Relaxed structures from a DFT study of the etch step (*N)2Si(OH)2 + H2O(g) → (*N)Si(OH)3 + *NH (H2O breaking the Si-N back bond; once the site has reacted with 1 H2O; the site also has a dative bond to *NH2) on β-Si3N4(0001) with 6.0 NH2 and 6.0 NH per nm²

They can include metastable forms and reference structures, such as a clean host or a free molecule. Learned potentials proposed many of the starting structures, and made any amorphous part.

A slab (H48N68O3Si45), relaxed in r2SCAN+rVV10 with the first 60 atoms held:
164
Lattice="13.1581 0 0 -6.5791 11.3953 0 0 0 25" pbc="T T F"
H 10.907 0.976 6
H 6.859 1.361 6
H 1.971 1.461 6
H 4.328 4.775 6
H 0.28 5.159 6
H 8.55 5.26 6
H -2.251 8.573 6
H 6.859 8.958 6
H 1.971 9.058 6
H 4.546 1.866 6.36
H -0.657 2.727 6.36
H 9.269 3.005 6.359
H -2.033 5.664 6.36
H 5.922 6.525 6.36
H 2.689 6.803 6.359
H 4.546 9.463 6.36
H -0.657 10.323 6.36
H -3.89 10.602 6.359
N 8.772 0 7.197
Si 10.487 0.212 7.197
Si 7.731 1.379 7.197
Si 1.52 2.207 7.197
N -0.203 2.392 7.197
N 4.609 2.426 7.197
N 8.752 2.779 7.197
N 2.193 3.798 7.197
Si 3.908 4.011 7.197
Si 1.152 5.177 7.197
Si 8.099 6.006 7.197
N -1.97 6.225 7.197
N 6.376 6.191 7.197
N 2.173 6.577 7.197
N -4.386 7.597 7.197
Si -2.672 7.809 7.197
Si 7.731 8.975 7.197
Si 1.52 9.804 7.197
N -0.203 9.989 7.197
N 4.609 10.023 7.197
N -4.406 10.375 7.197
N 4.386 0 8.649
N 10.985 1.02 8.649
N 1.97 1.372 8.649
N 6.783 1.406 8.649
Si 5.059 1.591 8.649
Si -1.152 2.42 8.649
Si 9.251 3.586 8.649
N -2.193 3.799 8.649
N 4.406 4.818 8.649
N 0.203 5.205 8.649
N 8.549 5.171 8.649
Si -1.52 5.389 8.649
Si 5.427 6.218 8.649
Si 2.672 7.384 8.649
N 4.386 7.597 8.649
N -2.173 8.617 8.649
N 1.97 8.969 8.649
N 6.782 9.003 8.649
Si 5.059 9.188 8.649
Si -1.152 10.017 8.649
Si -3.908 11.183 8.649
N 8.765 0.001 10.126
Si 10.484 0.199 10.096
Si 7.736 1.395 10.103
Si 1.502 2.215 10.092
N -0.222 2.401 10.086
N 4.632 2.421 10.094
N 8.759 2.798 10.098
Si 3.92 4 10.118
Si 1.158 5.189 10.124
Si 8.084 6.005 10.099
N -1.935 6.215 10.104
N 6.359 6.184 10.091
N 2.178 6.593 10.095
N -4.382 7.592 10.131
Si -2.659 7.796 10.104
Si 7.743 8.984 10.101
Si 1.508 9.804 10.1
N -0.215 9.984 10.092
N 4.618 10.014 10.091
N -4.379 10.369 10.092
N 2.196 3.802 10.176
N 10.968 1.006 11.545
N 2.004 1.334 11.453
Si -1.183 2.409 11.53
Si 2.683 7.407 11.547
Si -3.88 11.181 11.542
N 6.795 1.431 11.559
Si 5.074 1.589 11.555
Si 9.245 3.611 11.558
N -2.191 3.806 11.649
N 4.404 4.803 11.585
N 0.243 5.204 11.614
N 8.54 5.188 11.555
Si -1.487 5.383 11.568
Si 5.416 6.216 11.552
N 4.398 7.613 11.632
N -2.162 8.605 11.557
N 1.959 8.975 11.555
N 6.81 9.051 11.561
Si 5.087 9.199 11.553
Si -1.142 10.001 11.559
N -2.167 11.386 11.659
H 2.216 1.969 12.217
N -0.188 2.408 12.902
N 4.511 2.446 12.922
N 8.752 2.736 12.942
N -2.046 6.248 12.936
N 6.454 6.288 12.896
N 2.244 6.501 12.923
N -0.14 10.008 12.942
N 4.578 10.068 12.934
Si 10.476 0.237 13.022
Si 7.722 1.372 13.022
Si 8.132 6.052 13.002
Si -2.671 7.84 13.022
Si 7.726 9.004 13.034
Si 1.554 9.809 13.019
N -4.412 10.4 12.988
H 0.337 1.559 13.054
Si 3.962 4.06 13.101
Si 1.179 5.173 13.096
N 8.771 0.01 13.179
N -4.374 7.644 13.18
H 4.14 1.801 13.615
H 9.505 2.7 13.628
N 2.266 3.895 13.588
H -2.509 5.622 13.597
H 3.021 6.466 13.582
H 6.092 6.931 13.598
H 4.184 9.436 13.63
H -3.627 10.28 13.633
H -0.483 10.693 13.616
H -0.652 2.696 13.747
H 1.95 0.622 14.124
H -0.638 6.008 14.289
N 6.714 1.3 14.421
N 4.594 4.959 14.42
H 5.585 5.139 14.438
N 8.674 5.212 14.413
N -2.22 8.737 14.423
N 6.728 8.916 14.439
N 2.133 8.974 14.414
N 10.873 1.103 14.468
H 8.362 4.259 14.533
N 0.142 5.388 14.49
H 1.862 8.009 14.531
H 6.046 2.042 14.574
H -1.244 8.955 14.564
H 6.072 9.669 14.588
O 2.349 1.284 14.717
H 11.819 1.235 14.797
Si 1.948 2.85 14.936
H 10.278 0.854 15.246
H 7.189 1.053 15.277
H 0.046 3.815 15.31
H 4.242 4.648 15.317
H 8.606 5.735 15.274
H 0.678 5.774 15.263
H -2.672 8.456 15.281
H 7.235 8.709 15.288
H 2.081 9.487 15.282
O 0.442 2.939 15.558
O 3.014 3.312 16.118
H 2.953 2.783 16.916

A slab (H48N68O3Si45), relaxed in r2SCAN+rVV10 with the first 60 atoms held:
164
Lattice="13.1581 0 0 -6.5791 11.3953 0 0 0 25" pbc="T T F"
H 10.907 0.976 6
H 6.859 1.361 6
H 1.971 1.461 6
H 4.328 4.775 6
H 0.28 5.159 6
H 8.55 5.26 6
H -2.251 8.573 6
H 6.859 8.958 6
H 1.971 9.058 6
H 4.546 1.866 6.36
H -0.657 2.727 6.36
H 9.269 3.005 6.359
H -2.033 5.664 6.36
H 5.922 6.525 6.36
H 2.689 6.803 6.359
H 4.546 9.463 6.36
H -0.657 10.323 6.36
H -3.89 10.602 6.359
N 8.772 0 7.197
Si 10.487 0.212 7.197
Si 7.731 1.379 7.197
Si 1.52 2.207 7.197
N -0.203 2.392 7.197
N 4.609 2.426 7.197
N 8.752 2.779 7.197
N 2.193 3.798 7.197
Si 3.908 4.011 7.197
Si 1.152 5.177 7.197
Si 8.099 6.006 7.197
N -1.97 6.225 7.197
N 6.376 6.191 7.197
N 2.173 6.577 7.197
N -4.386 7.597 7.197
Si -2.672 7.809 7.197
Si 7.731 8.975 7.197
Si 1.52 9.804 7.197
N -0.203 9.989 7.197
N 4.609 10.023 7.197
N -4.406 10.375 7.197
N 4.386 0 8.649
N 10.985 1.02 8.649
N 1.97 1.372 8.649
N 6.783 1.406 8.649
Si 5.059 1.591 8.649
Si -1.152 2.42 8.649
Si 9.251 3.586 8.649
N -2.193 3.799 8.649
N 4.406 4.818 8.649
N 0.203 5.205 8.649
N 8.549 5.171 8.649
Si -1.52 5.389 8.649
Si 5.427 6.218 8.649
Si 2.672 7.384 8.649
N 4.386 7.597 8.649
N -2.173 8.617 8.649
N 1.97 8.969 8.649
N 6.782 9.003 8.649
Si 5.059 9.188 8.649
Si -1.152 10.017 8.649
Si -3.908 11.183 8.649
N 8.766 0.01 10.124
Si 10.484 0.201 10.099
Si 7.734 1.401 10.104
Si 1.508 2.213 10.084
N -0.221 2.399 10.091
N 4.635 2.426 10.089
N 8.765 2.798 10.101
Si 3.917 4.002 10.115
Si 1.159 5.189 10.125
Si 8.083 5.999 10.103
N -1.933 6.212 10.106
N 6.356 6.174 10.096
N 2.174 6.598 10.099
N 8.775 7.585 10.129
Si -2.661 7.793 10.104
Si 7.743 8.977 10.1
Si 1.507 9.814 10.096
N -0.215 9.985 10.092
N 4.619 10.018 10.092
N -4.383 10.363 10.087
N 2.194 3.801 10.171
N 2.057 1.338 11.426
Si 5.063 1.587 11.55
Si -1.185 2.393 11.539
Si 2.688 7.432 11.536
N 1.965 8.994 11.549
Si -3.879 11.165 11.54
N 10.965 1.001 11.56
N 6.787 1.436 11.558
Si 9.253 3.607 11.565
N 4.373 4.816 11.584
N 0.25 5.19 11.624
N 8.545 5.181 11.557
Si -1.485 5.387 11.576
Si 5.411 6.212 11.558
N 4.401 7.615 11.631
N -2.172 8.606 11.554
N 6.807 9.034 11.557
Si 5.09 9.201 11.554
Si -1.147 9.995 11.559
N -2.175 3.799 11.665
N -2.166 11.38 11.662
H 2.367 1.944 12.178
H 0.678 2.788 12.799
H 0.245 1.26 12.87
N -0.148 2.201 12.909
N 4.465 2.457 12.893
N 8.751 2.731 12.943
N -2.043 6.265 12.925
N 6.447 6.253 12.907
N 2.218 6.589 12.933
N -0.151 9.984 12.945
N 4.574 10.07 12.934
Si 10.451 0.229 13.031
Si 7.709 1.374 13.021
Si 8.133 6.036 13.01
Si -2.686 7.847 13.023
Si 7.722 8.996 13.034
Si 1.543 9.802 13.024
N -4.441 10.388 12.958
Si 3.913 4.064 13.089
Si 1.158 5.287 13.126
N 8.749 0.006 13.177
N -4.386 7.631 13.182
H 9.504 2.68 13.629
N 2.195 3.934 13.564
H -2.424 5.644 13.637
H 2.966 6.591 13.624
H 6.084 6.889 13.614
H 4.213 9.433 13.642
H -0.501 10.658 13.626
H 4.176 1.847 13.652
H -3.752 10.43 13.705
N 6.688 1.312 14.413
N 4.544 4.916 14.432
N 8.677 5.202 14.423
H -0.411 6.356 14.425
N -2.23 8.722 14.439
N 6.723 8.904 14.44
N 2.116 8.999 14.443
N 10.829 1.106 14.467
H -0.018 2.552 14.512
H 5.537 5.073 14.501
H 6.039 2.07 14.574
H 8.37 4.249 14.551
N 0.228 5.58 14.555
H 1.788 8.066 14.645
H -1.253 8.923 14.59
H 6.104 9.68 14.625
H 11.77 1.316 14.757
H -0.308 4.804 14.93
Si 1.937 3.286 15.161
H 10.266 0.844 15.262
H 7.155 1.053 15.27
O 3.001 2.041 15.324
H 4.087 4.833 15.33
H 8.615 5.731 15.281
H -2.685 8.418 15.289
H 7.222 8.637 15.278
H 2.109 9.575 15.274
O 0.403 2.803 15.39
H 2.91 1.519 16.124
H 1.719 5.109 16.308
O 2.307 4.343 16.363
